Relaxed structures: amorphous La65Si35 oxynitride with 20% N

A learned potential made each cell by melting and quenching, and set its density. DFT then relaxed only the atoms.

A cell of the glass (La20N10O37Si11), relaxed in r2SCAN:
78
Lattice="10.6197 0 0 0 10.6197 0 0 0 10.6197" pbc="T T T"
O 9.315 6.453 0.08
O 6.368 7.085 0.325
Si 9.909 7.958 0.348
O 1.296 2.235 0.5
La 6.853 2.813 0.542
La 6.453 9.605 0.482
La 0.321 4.43 0.726
La 10.195 0.776 0.829
La 3.413 1.491 0.919
La 4.151 5.876 0.915
O 0.845 7.574 0.86
N 9.081 2.913 1.204
O 1.717 10.035 1.21
O 4.707 3.702 1.407
N 9.057 8.753 1.552
O 5.848 0.965 1.651
O 3.081 7.877 1.902
Si 1.607 8.584 1.977
La 7.658 6.739 2.397
O 6.39 9.039 2.746
Si 8.991 3.487 2.81
O 9.406 5.121 2.856
O 1.58 4.655 2.961
O 5.386 6.142 2.977
Si 9.686 9.063 3.138
N 9.435 0.11 3.326
N 7.395 3.321 3.443
N 0.701 8.557 3.396
La 6.917 0.663 3.712
N 10.347 2.72 3.671
N 2.804 2.379 3.782
La 4.996 3.931 3.799
La 4.481 8.258 3.78
Si 1.393 3.335 3.962
O 8.836 8.025 4.13
O 3.49 10.357 4.414
Si 9.926 1.248 4.494
La 0.437 6.19 4.5
Si 3.579 1.317 4.844
O 5.188 1.701 4.885
O 2.542 7.22 5.165
O 8.572 1.506 5.394
O 0.539 0.916 5.484
O 1.193 3.966 5.473
O 5.662 7.943 5.746
La 7.999 3.767 5.89
La 1.696 9.49 5.875
O 5.806 4.525 6.08
O 9.115 5.894 6.12
La 7.78 8.218 6.312
O 3.169 1.359 6.448
La 3.975 6.645 6.83
O 10.08 8.915 6.952
La 1.163 2.316 7.408
O 3.474 8.815 7.462
O 7.059 10.245 7.74
O 2.929 4.314 7.782
La 4.669 0.081 7.916
O 7.271 2.303 7.918
O 9.495 0.692 8.195
La 5.15 3.687 8.19
O 1.735 6.654 8.213
N 1.365 10.469 8.242
La 9.812 6.407 8.299
Si 10.401 9.886 8.268
Si 7.873 0.875 8.415
O 7.37 7.08 8.396
N 0.323 4.357 8.745
Si 1.848 5.083 8.736
O 4.88 6.19 9.063
O 4.508 1.943 9.444
Si 6.471 6.323 9.492
La 2.3 8.739 9.575
N 10.126 8.877 9.587
O 6.865 4.755 9.681
O 7.74 0.774 10.057
O 4.355 9.841 10.092
O 2.402 5.15 10.275

A cell of the glass (La21N9O40Si11), relaxed in r2SCAN:
81
Lattice="10.7585 0 0 0 10.7585 0 0 0 10.7585" pbc="T T T"
O 2.168 3.171 0.154
La 1.248 5.509 0.276
Si 8.478 6.984 0.45
O 3.193 7.123 0.605
La 10.44 1.235 0.65
O 10.029 3.764 0.651
O 5.376 0.989 0.766
La 2.916 9.719 0.783
La 7.279 10.031 0.866
La 6.87 3.015 1.07
N 9.97 6.971 1.373
Si 10.721 8.54 1.414
O 8.203 1.275 1.527
O 7.306 7.49 1.574
O 1.749 0.663 1.806
La 5.079 6.7 2.091
O 4.954 3.933 2.196
O 9.749 9.655 2.191
La 2.68 2.817 2.428
O 1.314 8.546 2.404
O 4.533 8.919 2.368
O 1.512 4.899 2.598
O 7.789 3.414 3.193
La 9.959 4.467 3.3
O 7.185 10.008 3.31
O 10.687 2.235 3.388
La 8.488 8.057 3.846
La 8.481 1.148 3.981
La 1.001 10.583 4.014
O 3.242 1.003 4.101
La 1.916 6.996 4.238
La 5.773 3.717 4.413
La 5.162 10.147 4.39
N 4.33 6.201 4.509
O 10.273 6.897 4.691
N 7.093 5.904 4.895
O 6.435 1.46 5.07
O 9.662 9.793 5.188
Si 5.631 6.696 5.478
O 2.053 9.057 5.501
O 3.664 3.059 5.56
O 5.993 8.295 5.595
Si 3.196 1.512 5.684
O 9.395 4.459 5.833
Si 7.928 5.099 6.148
O 1.64 1.268 6.158
O 1.447 5.743 6.246
O 4.1 0.469 6.544
N 9.287 1.193 6.681
O 6.929 3.878 6.695
Si 9.353 10.244 6.763
La 3.305 4.938 7.025
O 5.348 6.328 7.104
La 10.395 6.793 7.128
O 7.763 9.854 7.081
La 10.718 2.823 7.351
O 8.11 6.127 7.433
La 7.057 1.456 7.469
La 2.17 10.102 7.733
N 10.336 9.338 7.886
La 6.381 8.462 8.191
O 2.398 3.213 8.262
La 6.48 4.881 8.865
O 2.786 6.051 9.088
O 3.664 8.614 9.147
O 8.532 3.249 9.172
O 10.461 5.093 9.158
O 5.932 10.68 9.222
O 0.792 1.53 9.265
O 5.644 2.57 9.411
Si 2.269 2.228 9.55
Si 9.788 9.307 9.568
N 3.339 0.908 9.658
Si 3.746 7.126 9.805
Si 4.998 1.112 9.918
O 5.327 6.722 9.941
N 8.473 8.178 9.942
O 9.046 10.728 9.99
Si 9.28 4.385 10.078
N 0.43 9.124 10.616
N 8.018 5.399 10.658

A cell of the glass (La20N10O37Si11), relaxed in r2SCAN:
78
Lattice="10.6197 0 0 0 10.6197 0 0 0 10.6197" pbc="T T T"
O 10.478 9.866 0.039
O 5.84 5.062 0.143
O 6.375 7.617 0.277
O 0.276 4.651 0.56
O 5.675 0.178 0.845
La 7.661 9.579 0.802
La 5.831 2.483 0.999
O 2.671 9.725 1.022
O 9.331 7.87 1.187
O 1.287 1.528 1.512
O 8.238 2.375 1.84
La 2.29 3.551 1.89
O 8.124 4.985 1.881
O 4.085 7.458 2.069
La 6.061 6.331 2.435
O 4.599 3.619 2.541
La 10.233 6.124 2.486
La 0.884 10.202 2.517
O 1.72 5.613 2.681
La 4.496 9.797 2.679
Si 8.332 3.676 2.81
N 6.655 8.648 2.981
O 8.981 10.122 3.103
O 9.761 3.837 3.581
Si 7.929 9.105 3.948
La 2.91 6.857 4.041
O 2.468 9.178 4.001
O 7.343 3.489 4.1
O 5.485 0.792 4.267
O 2.396 3.205 4.274
O 8.915 7.767 4.288
O 0.654 1.092 4.513
La 8.961 1.359 4.481
O 5.121 6.037 4.564
La 4.839 3.183 4.95
O 0.117 6.232 5.212
Si 1.638 2.2 5.31
N 7.623 10.013 5.393
Si 6.043 0.119 5.663
Si 9.757 7.457 5.697
La 8.977 4.426 5.946
O 2.843 1.365 6.03
O 10.554 8.754 6.205
O 5.015 9.588 6.253
N 0.625 3.073 6.416
O 3.094 7.339 6.398
La 2.297 9.718 6.427
La 5.448 7.202 6.476
O 3.872 4.401 6.733
N 6.146 1.36 6.826
N 8.608 6.872 6.838
O 6.913 3.962 6.988
La 1.815 5.322 7.041
N 8.84 2.088 7.161
O 0.44 0.517 7.639
Si 10.518 2.08 7.609
Si 7.185 2.448 7.631
La 8.888 9.967 7.628
Si 9.11 6.584 8.434
N 10.358 5.473 8.644
O 5.306 6.578 8.724
La 4.542 4.045 8.848
O 3.155 9.682 8.78
La 5.245 0.273 8.884
O 9.462 8.039 9.148
O 7.21 9.794 9.083
O 0.083 2.501 9.18
N 6.856 2.479 9.316
O 7.86 5.952 9.338
N 2.484 5.249 9.415
Si 6.373 6.352 9.923
La 1.796 0.729 9.973
Si 0.922 5.605 9.966
O 3.834 2.133 10.124
La 8.952 3.657 10.135
La 3.304 7.778 10.398
N 0.992 7.212 10.618
Si 10.326 8.254 10.567

A cell of the glass (La21N9O40Si11), relaxed in r2SCAN:
81
Lattice="10.7585 0 0 0 10.7585 0 0 0 10.7585" pbc="T T T"
La 5.003 1.502 0.253
La 0.644 8.409 0.274
O 7.298 2.077 0.482
O 2.74 0.874 0.802
N 9.273 7.279 0.787
O 4.687 3.87 0.906
La 4.835 8.384 0.891
O 0.44 5.113 0.991
Si 5.659 5.202 0.99
N 7.323 4.767 1.058
Si 8.288 8.546 1.315
La 9.408 1.336 1.639
O 9.273 9.755 1.755
La 2.531 4.379 1.91
O 4.649 10.23 2.08
N 5.089 6.164 2.305
N 7.096 8.239 2.479
La 9.503 5.732 2.688
O 1.293 8.782 2.89
La 2.523 0.224 3.067
O 9.421 3.359 3.247
Si 6.317 6.927 3.222
O 0.22 0.799 3.301
O 7.732 0.891 3.346
O 1.692 6.108 3.256
N 2.411 2.861 3.759
La 7.071 3.129 3.833
O 4.81 1.611 3.883
O 7.349 5.847 3.925
Si 1.1 7.497 3.935
La 5.972 10.249 4.052
La 9.736 9.763 4.249
N 10.224 7.39 4.457
O 5.541 7.657 4.507
Si 3.83 2.669 4.655
O 4.848 3.961 4.837
La 0.24 2.58 4.882
La 3.832 6.09 5.058
O 3.522 10.14 5.181
N 2.116 7.691 5.302
O 7.717 9.417 5.749
Si 2.4 9.207 5.945
O 7.573 3.615 6.027
O 0.983 10.045 5.983
O 9.125 0.763 6.147
La 7.433 7.041 6.112
O 0.266 4.515 6.211
O 3.514 2.341 6.258
O 6.32 0.767 6.41
Si 7.765 0.041 6.714
O 5.486 5.971 6.897
La 0.463 6.658 7.078
La 5.668 3.669 7.279
O 3.051 8.988 7.445
O 0.286 2.156 7.451
O 2.794 5.602 7.461
La 4.181 0.378 7.574
La 9.267 3.653 7.587
O 8.874 6.099 7.614
La 2.079 3.382 8.079
La 10.647 10.643 8.075
O 6.563 8.12 8.413
N 8.029 10.479 8.364
La 4.081 7.126 8.582
O 0.108 8.373 8.809
O 2.181 0.859 8.949
O 4.569 2.336 8.9
O 0.212 4.84 9.079
O 7.368 3.937 9.192
Si 6.906 9.546 9.18
O 5.428 10.204 9.56
La 7.963 6.513 9.734
Si 1.621 1.247 10.442
O 5.515 6.167 10.391
Si 0.185 4.103 10.521
O 0.288 0.307 10.635
N 1.385 2.927 10.597
O 2.903 7.773 10.579
O 9.432 3.396 10.663
Si 7.753 3.547 10.737
O 7.376 8.989 10.696

A cell of the glass (La20N10O37Si11), relaxed in r2SCAN:
78
Lattice="10.6197 0 0 0 10.6197 0 0 0 10.6197" pbc="T T T"
La 6.697 7.563 0.43
Si 10.207 1.095 0.476
Si 0.35 8.875 0.485
Si 7.272 1.987 0.553
La 4.641 10.51 0.597
O 7.864 3.495 0.754
O 8.568 0.992 0.926
Si 2.919 7.052 0.925
N 9.49 7.948 1.019
O 3.192 2.116 1.201
O 0.074 2.51 1.166
N 1.371 7.677 1.248
O 4.13 8.097 1.181
N 0.299 10.394 1.316
O 6.075 1.706 1.62
La 4.608 3.877 1.817
O 3.102 5.712 1.815
O 6.518 9.329 1.926
O 10.521 5.468 2.083
Si 10.551 7.104 2.099
O 6.13 5.995 2.27
La 8.726 9.631 2.703
La 1.849 1.277 2.883
O 3.968 10.473 2.855
La 9.105 3.189 3.11
La 4.829 8.127 3.598
O 6.269 3.722 3.714
Si 6.654 5.315 3.66
O 10.478 7.592 3.655
O 8.28 5.318 3.778
O 0.59 3.099 3.918
La 1.738 5.414 3.892
O 7.947 1.066 3.956
O 3.472 3.775 4.04
La 5.513 1.087 4.056
O 10.24 0.128 4.543
O 2.819 7.427 4.457
O 7.76 8.498 4.537
O 5.906 6.097 4.876
O 2.524 0.897 5.129
Si 8.926 0.759 5.277
La 1.284 9.092 5.372
N 5.444 9.63 5.606
La 8.868 6.463 5.74
Si 7.08 9.241 5.834
O 9.202 2.261 5.876
La 4.728 4.207 5.99
O 0.599 5.281 6.036
La 0.929 2.665 6.192
O 5.516 2.055 6.318
N 8.103 10.497 6.464
O 10.275 7.992 6.79
O 7.242 8.016 6.97
La 3.625 0.576 7.083
N 7.222 4.59 7.25
O 2.741 8.566 7.189
O 1.054 0.165 7.262
O 2.836 2.728 7.484
La 7.436 2.22 7.593
O 3.665 5.643 7.687
La 4.878 8.036 7.652
La 1.334 6.642 7.946
La 8.925 8.98 8.42
Si 7.165 5.691 8.472
Si 1.049 10.566 8.885
N 8.453 6.534 9.123
O 0.753 4.693 9.247
Si 4.174 5.511 9.244
N 5.742 6.123 9.264
O 2.608 0.358 9.372
N 10.519 1.127 9.437
N 0.565 8.993 9.424
O 5.773 9.134 9.519
O 6.718 1.614 9.713
La 2.075 2.797 9.827
O 3.118 6.629 9.929
O 4.052 4.124 10.02
La 9.63 4.974 10.543

A cell of the glass (La22N10O40Si11), relaxed in r2SCAN:
83
Lattice="10.8584 0 0 0 10.8584 0 0 0 10.8584" pbc="T T T"
O 7.129 7.472 0.116
O 4.741 6.53 0.235
Si 1.897 9.567 0.322
O 0.712 8.363 0.424
O 4.829 0.732 0.878
O 4.903 3.482 1.047
Si 8.198 1.292 1.063
O 9.613 2.141 1.103
La 0.333 4.16 1.144
Si 5.856 7.336 1.139
La 7.313 4.473 1.21
O 8.57 10.575 1.417
O 2.119 5.779 1.476
O 5.531 8.861 1.565
O 9.325 5.924 1.715
Si 5.271 2.034 1.773
O 2.254 9.695 1.934
N 6.982 2.089 1.954
O 1.945 2.514 2.005
O 6.171 6.32 2.38
La 0.33 0.485 2.487
La 4.024 5.066 2.694
La 1.231 7.522 2.885
La 4.315 10.212 3.126
N 4.355 1.947 3.228
Si 9.412 5.63 3.374
Si 2.69 2.349 3.515
N 0.141 5.129 3.528
La 8.317 9.552 3.611
O 8.239 4.522 3.674
O 3.427 7.647 3.762
O 9.355 0.798 3.944
O 10.787 9.198 3.9
O 6.448 10.804 4.143
O 1.837 1.101 4.161
O 9.011 6.98 4.23
N 2.535 3.848 4.371
La 6.935 2.271 4.477
O 5.499 4.404 4.454
O 5.821 8.179 4.779
Si 1.046 4.62 4.88
La 6.869 6.08 5.145
Si 4.234 7.915 5.185
O 3.799 9.416 5.741
O 0.251 3.542 5.848
N 1.312 6.059 5.828
La 10.303 1.306 6.006
La 10.781 8.196 6.208
N 4.122 6.638 6.275
O 7.964 1.507 6.417
O 5.226 1.802 6.438
La 4.138 3.989 6.358
O 8.542 9.263 6.396
La 6.15 10.172 6.439
Si 2.555 6.436 6.974
O 6.569 4.734 7.083
O 0.366 10.396 7.393
O 1.917 7.803 7.692
Si 4.589 1.534 7.937
O 2.946 1.655 7.887
O 9.29 7.268 7.929
Si 8.251 8.555 7.885
La 2.637 10.042 8.031
N 6.612 8.285 8.072
O 9.87 2.387 8.212
La 0.458 4.284 8.191
N 2.786 5.241 8.187
La 7.472 2.861 8.323
N 5.017 0.016 8.499
La 5.963 6.19 8.834
O 5.049 2.802 8.857
O 8.744 9.461 9.196
La 10.205 0.556 9.532
O 7.646 4.778 9.864
O 1.16 3.161 10.08
O 0.16 5.725 10.061
La 2.439 6.629 10.166
O 3.077 8.933 10.238
O 7.762 1.216 10.313
La 6.319 9.992 10.268
N 1.41 0.174 10.548
La 3.041 2.093 10.457
La 9.484 7.301 10.451
